Relaxed structures from a DFT study of interstitial H in amorphous In-Ga-Zn oxide (In:Ga:Zn = 3:1:2)

They can include metastable forms and reference structures, such as a clean host or a free molecule. Learned potentials proposed many of the starting structures, and made any amorphous part.

A periodic cell (Ga12HIn36O96Zn24, charge -1), relaxed in r2SCAN:
169
Lattice="12.9662 0 0 0 12.9662 0 0 0 12.9662" pbc="T T T"
Ga 0.679 0.463 0.079
Zn 4.52 7.04 0.052
O 6.719 8.639 0.079
Ga 8.879 11.797 0.232
In 10.541 2.026 0.44
O 8.778 3.027 0.645
In 12.147 5.447 0.604
Zn 7.351 1.757 0.796
O 0.996 4.458 0.838
Zn 3.977 0.06 0.919
O 5.939 5.848 0.887
Zn 8.668 4.878 1.059
O 4.925 11.191 1.09
O 12.601 12.299 1.122
O 2.135 0.49 1.196
In 10.887 9.423 1.206
O 7.494 12.812 1.206
Zn 4.894 4.328 1.496
O 9.134 8.289 1.516
In 0.734 10.591 1.511
O 11.843 7.369 1.695
In 3.52 9.733 1.72
O 6.052 2.797 1.782
O 4.512 7.971 1.833
O 1.573 8.569 1.831
O 9.719 11.211 1.846
O 10.572 4.885 1.861
In 6.838 7.641 1.89
O 10.371 1.383 2.509
Ga 1.724 4.207 2.537
O 3.415 4.983 2.629
O 8.15 5.98 2.569
In 6.139 11.953 2.648
O 4.422 0.486 2.836
In 10.077 6.87 2.815
Zn 0.466 7.374 2.873
O 6.97 9.855 2.918
O 12.038 10.248 2.884
O 2.297 11.011 2.942
In 11.356 12.396 2.876
Zn 10.199 3.375 2.984
In 2.095 0.487 3.262
O 0.591 5.475 3.309
O 1.506 2.603 3.436
In 5.565 2.054 3.627
In 3.991 6.745 3.599
In 8.916 10.23 3.629
O 6.093 7.077 3.847
Zn 8.946 1.001 3.944
O 7.022 0.516 4.088
O 8.569 3.414 4.134
O 12.957 0.133 4.182
In 7.183 5.095 4.188
O 9.96 8.559 4.301
Zn 1.968 9.566 4.345
O 9.742 12.087 4.363
O 11.53 3.425 4.482
O 10.93 6.092 4.526
Zn 12.914 2.071 4.617
O 5.517 3.87 4.584
O 3.778 8.703 4.604
Zn 11.782 9.301 4.646
O 5.254 11.208 4.582
Ga 12.411 5.04 4.666
O 0.534 8.237 4.68
In 5.985 9.132 4.683
O 2.596 0.456 5.267
H 9.835 1.493 5.314
O 3.61 6.145 5.587
O 7.753 10.377 5.571
O 1.724 10.777 5.84
In 3.615 11.692 5.822
In 6.746 12.228 5.807
In 9.794 3.296 5.856
O 8.056 5.849 5.876
O 11.656 10.588 6.069
O 0.341 5.553 6.163
In 10.027 6.839 6.201
In 4.252 4.32 6.307
In 0.234 12.185 6.255
Ga 0.476 7.359 6.382
O 0.217 2.466 6.515
In 10.011 11.88 6.473
O 6.134 8.137 6.558
O 4.331 2.257 6.71
In 3.999 7.908 6.745
In 2.199 1.856 6.828
O 8.278 0.044 6.926
O 11.764 7.886 6.941
O 10.314 4.891 7.076
O 5.124 12.532 7.082
O 11.553 0.059 7.215
Ga 7.031 6.577 7.221
Zn 7.907 9.448 7.273
O 3.858 10.084 7.346
O 1.903 7.984 7.382
O 5.674 5.197 7.515
O 8.815 7.784 7.545
O 2.38 3.886 7.59
Zn 1.941 9.965 7.725
O 9.893 2.404 7.837
Zn 0.469 4.528 7.792
O 1.44 0.215 7.889
Zn 11.916 1.808 7.925
In 11.527 9.622 8.101
O 9.577 10.494 8.121
Ga 8.649 1.13 8.339
In 5.275 1.341 8.319
O 0.342 10.661 8.382
O 7.167 2.189 8.717
Ga 10.332 4.18 8.768
O 4.327 7.567 8.828
O 6.764 10.075 8.784
In 4.896 11.092 8.88
O 12.113 3.636 8.977
O 0.5 6.196 9.067
O 7.126 6.659 9.114
Zn 2.666 3.495 9.435
In 2.341 7.093 9.434
Zn 9.078 7.325 9.436
In 5.216 5.63 9.513
In 0.447 12.376 9.588
O 5.779 12.776 9.644
O 9.032 12.93 9.728
O 10.454 5.932 9.773
O 3.925 2.015 9.852
O 11.424 8.517 9.92
In 8.449 10.803 9.943
O 2.964 11.487 9.863
O 11.901 1.139 9.951
O 3.235 5.256 10.117
Ga 12.105 6.802 10.12
In 6.178 8.4 10.081
O 9.203 3.618 10.192
Ga 7.529 2.981 10.36
O 11.585 11.503 10.351
O 1.886 8.741 10.619
O 8.311 8.727 10.553
Ga 10.614 0.039 10.703
Zn 3.187 0.284 10.766
O 6.191 4.19 10.804
O 1.523 3.301 10.949
In 12.525 2.892 10.965
O 4.894 9.929 10.955
Ga 3.018 10.119 11.118
O 5.443 6.87 11.282
Zn 11.47 9.873 11.311
O 1.342 0.068 11.372
Zn 9.78 5.013 11.446
Zn 6.4 12.943 11.43
O 6.951 1.837 11.718
In 4.912 2.58 11.695
O 7.509 11.415 11.82
O 12.751 6.622 11.877
Zn 6.773 5.71 12.083
O 4.569 0.522 12.159
O 11.245 4.038 12.199
In 2.277 4.805 12.154
O 9.92 0.237 12.417
O 8.617 6.117 12.438
O 9.804 10.159 12.391
Zn 8.583 8.45 12.495
O 2.683 6.76 12.606
In 1.168 8.147 12.606
Zn 5.984 10.334 12.623
O 12.484 1.835 12.825
O 3.864 3.738 12.925
O 12.589 9.569 12.886
O 2.452 10.182 12.88

A periodic cell (Ga12HIn36O96Zn24, charge -1), relaxed in HSE06:
169
Lattice="12.9662 0 0 0 12.9662 0 0 0 12.9662" pbc="T T T"
Zn 4.502 7.037 0.048
Ga 0.701 0.457 0.081
O 6.711 8.643 0.105
Ga 8.883 11.796 0.235
In 10.571 1.969 0.469
In 12.137 5.447 0.602
Zn 7.362 1.758 0.8
O 8.843 2.979 0.801
Zn 3.985 0.065 0.932
O 0.991 4.486 0.851
O 5.918 5.85 0.88
Zn 8.696 4.871 1.057
O 4.92 11.185 1.098
O 12.635 12.292 1.132
O 2.144 0.506 1.215
In 10.883 9.414 1.214
O 7.494 12.8 1.208
Zn 4.876 4.323 1.491
O 9.142 8.269 1.487
In 0.733 10.568 1.508
O 11.831 7.365 1.7
In 3.511 9.726 1.7
O 6.047 2.798 1.772
O 4.492 7.971 1.84
O 1.562 8.556 1.801
O 9.725 11.204 1.848
O 10.584 4.902 1.874
In 6.824 7.611 1.882
O 10.422 1.345 2.532
Ga 1.717 4.226 2.549
O 3.413 4.989 2.644
O 8.144 5.973 2.574
In 6.132 11.947 2.65
O 4.453 0.494 2.843
In 10.067 6.873 2.813
Zn 0.453 7.384 2.871
O 6.969 9.879 2.933
O 12.044 10.245 2.872
O 2.298 10.98 2.922
In 11.387 12.37 2.883
Zn 10.16 3.365 2.967
In 2.098 0.516 3.27
O 0.595 5.487 3.332
O 1.495 2.613 3.424
In 5.609 2.052 3.614
In 4.005 6.743 3.607
In 8.909 10.241 3.625
O 6.096 7.089 3.834
Zn 8.975 0.953 3.94
O 7.037 0.503 4.089
O 0.011 0.126 4.187
O 8.569 3.421 4.16
In 7.195 5.093 4.2
O 9.958 8.583 4.254
Zn 1.978 9.577 4.356
O 9.768 12.059 4.37
O 11.516 3.439 4.471
O 10.92 6.125 4.533
Zn 12.899 2.077 4.598
O 5.544 3.849 4.593
O 3.781 8.689 4.617
Zn 11.769 9.302 4.645
O 5.253 11.211 4.593
Ga 12.388 5.054 4.661
O 0.533 8.251 4.68
In 5.978 9.139 4.676
O 2.637 0.482 5.255
H 9.86 1.471 5.32
O 3.641 6.133 5.59
O 7.746 10.378 5.572
In 9.808 3.264 5.848
O 1.74 10.815 5.836
In 3.629 11.716 5.829
In 6.753 12.223 5.803
O 8.036 5.885 5.871
O 11.666 10.587 6.078
O 0.304 5.564 6.167
In 10.02 6.815 6.223
In 4.269 4.315 6.312
In 0.228 12.188 6.259
Ga 0.462 7.367 6.372
O 0.212 2.44 6.497
O 6.116 8.146 6.545
In 10.021 11.866 6.478
O 4.313 2.272 6.747
In 3.99 7.912 6.738
In 2.186 1.858 6.821
O 8.291 0.022 6.921
O 11.751 7.893 6.933
O 10.274 4.868 7.066
O 5.146 12.542 7.08
O 11.549 0.051 7.205
Ga 7.007 6.593 7.213
Zn 7.909 9.452 7.271
O 3.859 10.103 7.345
O 1.896 7.988 7.367
O 5.671 5.198 7.525
O 8.816 7.787 7.54
O 2.36 3.871 7.593
Zn 1.935 9.972 7.705
O 9.889 2.39 7.83
Zn 0.47 4.547 7.801
O 1.428 0.222 7.886
Zn 11.92 1.8 7.921
In 11.536 9.62 8.1
O 9.59 10.491 8.132
Ga 8.656 1.112 8.33
In 5.263 1.339 8.324
O 0.34 10.665 8.389
O 7.163 2.15 8.718
Ga 10.328 4.17 8.756
O 4.309 7.57 8.812
O 6.762 10.086 8.788
In 4.892 11.089 8.877
O 12.102 3.638 8.975
O 0.494 6.216 9.073
O 7.104 6.688 9.1
Zn 2.674 3.504 9.444
In 2.336 7.095 9.425
Zn 9.063 7.332 9.431
In 5.204 5.65 9.509
In 0.463 12.378 9.595
O 5.717 12.781 9.662
O 9.043 12.912 9.72
O 10.45 5.938 9.762
O 3.931 2.026 9.862
O 11.429 8.528 9.916
In 8.441 10.799 9.938
O 2.972 11.473 9.87
O 11.903 1.143 9.952
O 3.234 5.272 10.106
Ga 12.096 6.812 10.122
In 6.173 8.407 10.072
O 9.184 3.623 10.163
Ga 7.514 2.992 10.331
O 11.621 11.52 10.378
O 1.893 8.723 10.625
O 8.297 8.735 10.557
Ga 10.622 0.037 10.698
Zn 3.22 0.269 10.774
O 6.174 4.19 10.773
O 1.491 3.35 10.939
O 4.896 9.918 10.95
In 12.514 2.891 10.965
Ga 3.022 10.101 11.113
O 5.44 6.885 11.271
Zn 11.476 9.882 11.316
Zn 6.415 0 11.423
O 1.362 0.077 11.369
Zn 9.796 4.997 11.421
O 6.964 1.869 11.72
In 4.918 2.587 11.688
O 7.51 11.421 11.812
O 12.721 6.634 11.884
Zn 6.752 5.711 12.075
O 4.586 0.546 12.176
O 11.247 4.025 12.204
In 2.269 4.802 12.162
O 9.919 0.234 12.409
O 8.598 6.04 12.43
O 9.806 10.17 12.398
Zn 8.566 8.501 12.504
O 2.667 6.75 12.595
In 1.158 8.137 12.601
Zn 5.982 10.337 12.623
O 12.491 1.815 12.813
O 3.865 3.744 12.901
O 12.581 9.556 12.896
O 2.455 10.173 12.87

A periodic cell (Ga12HIn36O96Zn24, charge -1), relaxed in r2SCAN:
169
Lattice="12.9662 0 0 0 12.9662 0 0 0 12.9662" pbc="T T T"
O 3.895 3.687 0.04
Ga 0.685 0.463 0.113
Zn 4.514 6.943 0.075
O 6.852 8.648 0.132
Ga 8.937 11.761 0.139
In 10.533 2.04 0.363
O 8.759 3.049 0.538
In 12.11 5.403 0.677
Zn 7.298 1.817 0.774
Zn 3.986 0.123 0.945
O 0.983 4.458 0.87
O 5.943 5.8 0.94
O 4.923 11.153 1.013
Zn 8.705 4.846 1.139
O 12.63 12.254 1.117
O 7.589 12.854 1.133
O 2.132 0.523 1.23
In 10.908 9.367 1.266
In 0.772 10.55 1.492
Zn 4.903 4.264 1.619
In 3.533 9.681 1.7
O 11.77 7.321 1.774
O 4.534 7.933 1.822
O 1.561 8.486 1.803
O 9.703 11.331 1.824
O 6.119 2.782 1.947
In 6.837 7.66 1.938
O 10.569 4.766 1.968
O 9.139 8.477 1.99
O 10.393 1.31 2.398
Ga 1.686 4.231 2.581
O 3.353 5.047 2.597
O 8.149 5.982 2.59
In 6.023 11.845 2.628
Zn 8.825 0.193 2.81
O 4.424 0.491 2.831
Zn 0.459 7.352 2.904
O 6.899 9.82 2.94
O 12.069 10.206 2.895
O 2.324 10.938 2.922
In 11.497 12.349 2.917
In 10.069 6.815 2.953
Zn 10.12 3.19 3.09
In 2.182 0.581 3.302
O 0.464 5.437 3.339
O 1.47 2.637 3.477
In 4.003 6.728 3.641
In 8.917 10.075 3.612
O 7.193 0.173 3.786
In 5.757 1.965 3.805
O 6.099 7.087 3.887
O 0.054 0.152 4.194
O 8.499 3.396 4.201
In 7.098 5.107 4.179
O 9.852 11.943 4.282
Zn 2.01 9.577 4.374
O 5.396 3.976 4.522
O 11.403 3.334 4.625
O 10.061 8.516 4.556
O 3.784 8.68 4.62
O 5.191 11.217 4.62
Zn 12.887 2.072 4.664
Ga 12.334 4.952 4.727
O 10.733 5.873 4.662
O 0.566 8.233 4.697
In 5.947 9.173 4.735
Zn 11.86 9.374 4.716
O 2.591 0.493 5.327
H 5.871 1.341 5.49
O 7.722 10.433 5.538
O 3.561 6.156 5.625
In 6.722 12.381 5.713
In 9.558 3.893 5.889
O 8.078 5.664 5.933
O 1.72 10.79 5.863
In 3.603 11.722 5.883
O 11.716 10.649 6.133
O 0.268 5.576 6.184
In 4.254 4.342 6.33
In 10.146 7.062 6.254
In 0.256 12.244 6.288
Ga 0.524 7.368 6.402
In 9.997 11.897 6.387
O 0.246 2.533 6.524
O 6.154 8.082 6.561
O 8.325 0.152 6.789
In 4.018 7.886 6.791
In 2.191 1.91 6.893
O 4.263 2.332 6.909
O 11.868 7.991 7.029
O 11.499 0.181 7.081
O 5.123 12.501 7.145
Ga 7.077 6.538 7.246
Zn 7.875 9.466 7.202
O 10.392 5.174 7.261
O 1.931 7.95 7.44
O 3.849 10.052 7.369
O 5.679 5.212 7.545
O 8.75 7.789 7.529
O 9.835 2.605 7.644
O 2.343 3.976 7.647
Zn 1.935 9.935 7.737
Zn 11.853 1.906 7.832
Zn 0.461 4.588 7.842
O 1.423 0.25 7.919
O 9.55 10.53 8.05
Ga 8.673 1.257 8.186
In 11.541 9.737 8.184
In 5.316 1.311 8.355
O 0.391 10.698 8.437
O 7.178 2.241 8.708
O 6.715 10.058 8.708
Ga 10.344 4.268 8.832
O 4.358 7.543 8.877
In 4.888 11.108 8.878
O 12.093 3.646 8.997
O 7.176 6.624 9.148
O 0.513 6.184 9.18
Zn 2.705 3.482 9.446
Zn 9.102 7.371 9.43
In 2.381 7.045 9.507
O 9.043 0.066 9.583
In 5.273 5.608 9.562
In 0.455 12.408 9.62
O 5.92 12.728 9.648
In 8.338 10.928 9.784
O 11.923 1.135 9.895
O 3.949 1.983 9.893
O 10.443 5.981 9.894
O 11.421 8.543 9.947
O 3.007 11.503 9.905
In 6.181 8.39 10.032
O 9.241 3.611 10.225
O 3.306 5.207 10.178
Ga 12.106 6.836 10.191
O 11.516 11.468 10.273
Ga 7.565 2.964 10.376
O 8.303 8.823 10.464
Ga 10.595 0.056 10.589
O 1.897 8.735 10.623
Zn 3.184 0.291 10.816
O 6.258 4.199 10.87
In 12.541 2.884 10.954
O 1.547 3.269 10.965
O 4.918 9.904 10.964
Ga 3.04 10.103 11.127
O 5.515 6.884 11.328
Zn 11.464 9.893 11.349
O 1.345 0.039 11.41
Zn 9.768 5.025 11.516
Zn 6.399 12.925 11.475
O 6.95 1.821 11.715
In 4.928 2.598 11.697
O 7.567 11.399 11.769
O 12.693 6.633 11.965
O 4.59 0.526 12.182
O 11.246 4.018 12.22
In 2.301 4.74 12.211
Zn 6.83 5.73 12.161
O 9.955 0.214 12.322
Zn 8.599 8.42 12.367
O 8.683 6.22 12.532
O 2.697 6.725 12.524
O 9.827 10.007 12.494
In 1.173 8.111 12.605
Zn 6.032 10.28 12.592
O 12.49 1.819 12.803
O 12.587 9.54 12.908
O 2.451 10.147 12.884

A periodic cell (Ga12HIn36O96Zn24, charge -1), relaxed in HSE06:
169
Lattice="12.9662 0 0 0 12.9662 0 0 0 12.9662" pbc="T T T"
O 3.9 3.698 0.013
Ga 0.695 0.452 0.108
Zn 4.505 6.936 0.081
Ga 8.938 11.766 0.136
O 6.859 8.645 0.161
In 10.543 2.005 0.38
O 8.794 3.021 0.62
In 12.103 5.402 0.671
Zn 7.3 1.819 0.776
O 0.974 4.476 0.885
O 5.938 5.799 0.938
Zn 3.983 0.112 0.952
O 4.929 11.142 1.029
Zn 8.729 4.854 1.137
O 12.658 12.243 1.127
O 7.59 12.847 1.122
O 2.131 0.535 1.24
In 10.912 9.368 1.269
In 0.773 10.529 1.498
Zn 4.894 4.258 1.609
In 3.527 9.666 1.679
O 11.759 7.317 1.773
O 4.525 7.932 1.837
O 1.549 8.476 1.779
O 9.704 11.342 1.821
O 6.099 2.766 1.948
In 6.819 7.644 1.946
O 10.581 4.781 1.972
O 9.157 8.487 2.002
O 10.41 1.288 2.409
Ga 1.682 4.256 2.593
O 3.357 5.048 2.618
O 8.15 5.99 2.596
In 6.01 11.831 2.645
Zn 8.833 0.149 2.797
O 4.422 0.489 2.842
Zn 0.446 7.365 2.903
O 12.066 10.205 2.887
O 2.331 10.892 2.905
In 11.509 12.339 2.915
In 10.068 6.821 2.951
O 6.902 9.815 2.959
Zn 10.117 3.186 3.085
In 2.189 0.632 3.301
O 0.471 5.454 3.363
O 1.466 2.656 3.474
In 8.915 10.06 3.617
In 4.017 6.718 3.66
O 7.196 0.145 3.78
In 5.76 1.958 3.8
O 6.099 7.082 3.886
O 0.056 0.158 4.187
O 8.51 3.41 4.207
In 7.108 5.105 4.18
O 9.87 11.901 4.287
Zn 2.026 9.581 4.388
O 5.418 3.971 4.528
O 11.398 3.354 4.628
O 10.058 8.523 4.565
O 3.792 8.661 4.641
O 5.189 11.211 4.625
Zn 12.877 2.083 4.654
Ga 12.322 4.971 4.731
O 10.727 5.897 4.661
O 0.565 8.248 4.7
In 5.943 9.171 4.738
Zn 11.853 9.384 4.721
O 2.596 0.507 5.319
H 5.886 1.346 5.478
O 7.707 10.419 5.54
O 3.587 6.143 5.639
In 6.738 12.367 5.705
In 9.553 3.892 5.889
O 8.056 5.651 5.939
O 1.738 10.823 5.861
In 3.618 11.747 5.88
O 11.746 10.659 6.147
O 0.249 5.591 6.192
In 4.278 4.334 6.331
In 10.146 7.067 6.255
In 0.263 12.265 6.269
Ga 0.516 7.379 6.399
In 10.019 11.888 6.386
O 0.247 2.517 6.513
O 6.141 8.079 6.555
O 8.341 0.127 6.779
In 4.013 7.889 6.788
In 2.182 1.912 6.891
O 4.25 2.333 6.908
O 11.859 8.002 7.021
O 11.504 0.18 7.063
O 5.146 12.51 7.131
Ga 7.059 6.535 7.239
Zn 7.873 9.463 7.206
O 10.366 5.174 7.254
O 1.929 7.964 7.427
O 3.859 10.07 7.362
O 8.741 7.779 7.516
O 9.822 2.599 7.631
O 5.672 5.204 7.565
O 2.331 3.95 7.656
Zn 1.94 9.956 7.721
Zn 11.848 1.908 7.819
Zn 0.464 4.597 7.847
O 1.41 0.251 7.912
O 9.572 10.52 8.053
Ga 8.672 1.241 8.171
In 11.564 9.737 8.184
In 5.297 1.318 8.346
O 0.401 10.689 8.475
O 7.171 2.208 8.701
O 6.725 10.075 8.723
Ga 10.342 4.271 8.822
O 4.346 7.552 8.866
In 4.893 11.11 8.867
O 12.081 3.648 8.998
O 7.151 6.647 9.136
O 0.507 6.207 9.173
Zn 9.081 7.361 9.416
Zn 2.703 3.5 9.465
In 2.373 7.051 9.486
O 9.044 0.046 9.568
In 5.255 5.628 9.565
In 0.451 12.418 9.618
O 5.832 12.753 9.663
In 8.367 10.898 9.787
O 11.918 1.141 9.892
O 3.945 1.998 9.896
O 10.443 5.99 9.887
O 11.437 8.555 9.945
O 3.028 11.48 9.909
In 6.174 8.395 10.024
O 9.214 3.63 10.195
O 3.295 5.236 10.171
Ga 12.103 6.846 10.192
Ga 7.543 2.978 10.345
O 11.526 11.485 10.29
O 8.297 8.815 10.467
Ga 10.591 0.06 10.58
O 1.92 8.706 10.643
Zn 3.214 0.268 10.815
O 6.238 4.202 10.844
In 12.529 2.879 10.955
O 1.514 3.318 10.967
O 4.93 9.89 10.97
Ga 3.053 10.084 11.125
O 5.512 6.898 11.323
O 1.355 0.048 11.397
Zn 11.476 9.901 11.354
Zn 9.779 5.014 11.496
Zn 6.417 12.944 11.459
O 6.951 1.849 11.707
In 4.925 2.595 11.688
O 7.576 11.402 11.752
O 12.68 6.636 11.966
O 4.601 0.54 12.196
O 11.245 4.005 12.222
In 2.291 4.74 12.226
Zn 6.815 5.735 12.154
O 9.95 0.216 12.31
Zn 8.591 8.435 12.376
O 8.675 6.181 12.526
O 9.832 10.006 12.503
O 2.683 6.707 12.562
In 1.17 8.099 12.604
Zn 6.042 10.277 12.597
O 12.482 1.795 12.789
O 12.588 9.531 12.916
O 2.459 10.143 12.877

A periodic cell (Ga12HIn36O96Zn24, charge -1), relaxed in r2SCAN:
169
Lattice="12.9662 0 0 0 12.9662 0 0 0 12.9662" pbc="T T T"
Ga 0.614 0.435 0.036
O 3.819 3.648 0.005
O 6.807 8.567 0.102
Ga 8.919 11.729 0.272
O 8.749 3.055 0.389
In 10.537 2.071 0.471
Zn 7.349 1.776 0.741
In 12.08 5.438 0.69
O 5.949 5.832 0.818
Zn 3.93 12.928 0.849
O 0.976 4.54 0.873
O 4.954 11.148 1.036
O 12.523 12.246 1.025
O 2.081 0.317 1.142
Zn 8.708 4.799 1.108
In 10.897 9.284 1.307
O 7.641 12.873 1.429
Zn 4.94 4.318 1.454
In 0.752 10.607 1.476
In 3.52 9.694 1.706
O 6.087 2.781 1.78
O 11.737 7.293 1.815
O 4.527 7.952 1.763
O 1.547 8.529 1.85
In 6.858 7.581 1.898
O 9.739 11.203 1.879
O 10.556 4.75 1.994
O 9.086 8.399 2.047
O 10.32 1.388 2.509
Ga 1.766 4.221 2.52
O 8.107 5.887 2.535
O 3.461 4.978 2.582
In 6.024 11.89 2.691
O 4.391 0.466 2.753
In 11.39 12.357 2.841
O 6.896 9.871 2.933
O 12.094 10.245 2.874
O 2.327 10.974 2.936
Zn 0.407 7.376 2.954
In 9.986 6.772 3.059
In 2.151 0.451 3.217
Zn 8.687 0.479 3.163
O 1.571 2.569 3.308
Zn 10.23 3.306 3.294
O 0.785 5.499 3.458
In 3.933 6.738 3.515
In 5.51 2.044 3.607
In 8.916 10.087 3.61
O 5.998 7.017 3.81
O 0.04 0.114 4.03
O 6.922 0.456 4.067
O 8.544 3.438 4.271
In 7.116 5.161 4.255
O 9.735 12.106 4.322
Zn 12.965 2.093 4.408
Zn 1.993 9.631 4.396
O 11.64 3.444 4.611
O 5.453 3.839 4.571
O 11.248 6.278 4.59
O 3.734 8.589 4.628
O 10.154 8.722 4.575
O 5.191 11.164 4.635
O 0.583 8.291 4.736
In 5.967 9.097 4.68
Zn 11.933 9.499 4.707
Ga 12.535 5.021 4.763
O 2.685 0.492 5.225
O 8.395 6.52 5.303
O 7.727 10.358 5.528
O 3.656 5.972 5.692
H 2.741 5.668 5.845
In 6.755 12.212 5.808
O 1.679 10.864 5.881
In 3.599 11.724 5.899
O 11.798 10.773 6.141
In 8.964 3.807 6.219
In 10.234 7.148 6.168
In 0.284 12.489 6.207
O 0.252 1.829 6.312
O 0.463 5.606 6.274
Ga 0.498 7.444 6.436
In 10.065 11.952 6.433
O 6.121 7.999 6.473
O 7.053 4.764 6.568
In 4.929 4.229 6.676
O 8.323 0.129 6.83
O 4.422 2.195 6.84
In 4.008 7.952 6.778
In 2.292 1.832 6.855
Ga 7.402 6.641 7
O 11.878 8.034 7.135
O 5.163 12.477 7.137
O 10.097 5.185 7.221
Zn 8.005 9.492 7.213
O 1.95 7.986 7.429
O 3.83 10.072 7.356
O 11.549 0.034 7.486
O 8.874 7.831 7.597
Zn 11.81 1.941 7.723
O 9.806 2.506 7.663
O 2.139 3.716 7.708
Zn 1.896 10.019 7.738
O 1.608 0.119 7.94
Zn 0.504 4.697 8.008
O 9.544 10.576 8.076
In 11.548 9.824 8.221
Ga 8.669 1.171 8.288
In 5.344 1.226 8.425
O 6.72 10.003 8.632
O 7.187 2.208 8.734
O 0.417 10.572 8.699
Ga 10.342 4.33 8.816
O 7.018 6.517 8.848
O 4.344 7.495 8.797
O 12.065 3.618 8.887
In 4.904 11.043 8.898
O 0.518 6.258 9.223
In 5.22 5.446 9.354
Zn 2.695 3.437 9.485
In 2.413 7.081 9.529
Zn 9.388 7.588 9.454
In 0.272 12.491 9.497
O 6.107 12.592 9.611
O 8.986 0.039 9.712
In 8.227 10.956 9.823
O 3.952 1.929 9.892
O 10.499 5.975 9.885
In 6.197 8.261 9.869
O 3.109 11.487 9.938
O 11.796 1.178 10.022
O 11.279 8.532 9.975
O 9.236 3.631 10.19
O 3.232 5.21 10.177
Ga 12.12 6.879 10.249
O 11.427 11.473 10.322
Ga 7.578 2.941 10.41
O 8.248 8.811 10.441
Ga 10.532 0.048 10.732
O 1.922 8.725 10.674
Zn 3.073 0.294 10.772
O 6.242 4.147 10.853
O 4.952 9.802 10.941
In 12.49 2.899 10.973
O 1.49 3.278 10.981
Ga 3.073 10.09 11.139
O 5.514 6.785 11.16
O 1.236 0.057 11.308
Zn 11.437 9.911 11.402
Zn 9.752 5.024 11.496
Zn 6.34 12.876 11.48
O 6.934 1.757 11.713
In 4.919 2.566 11.714
O 7.545 11.406 11.909
Zn 6.842 5.706 12.042
O 12.711 6.667 11.995
O 4.548 0.48 12.121
O 11.245 4.068 12.224
In 2.274 4.783 12.18
Zn 8.569 8.378 12.345
O 9.905 0.204 12.47
O 8.676 6.227 12.495
O 9.791 9.941 12.543
O 2.729 6.748 12.568
Zn 6.014 10.212 12.591
In 1.201 8.125 12.656
O 12.484 1.873 12.879
Zn 4.586 7.024 12.899
O 12.578 9.518 12.927
O 2.463 10.185 12.894
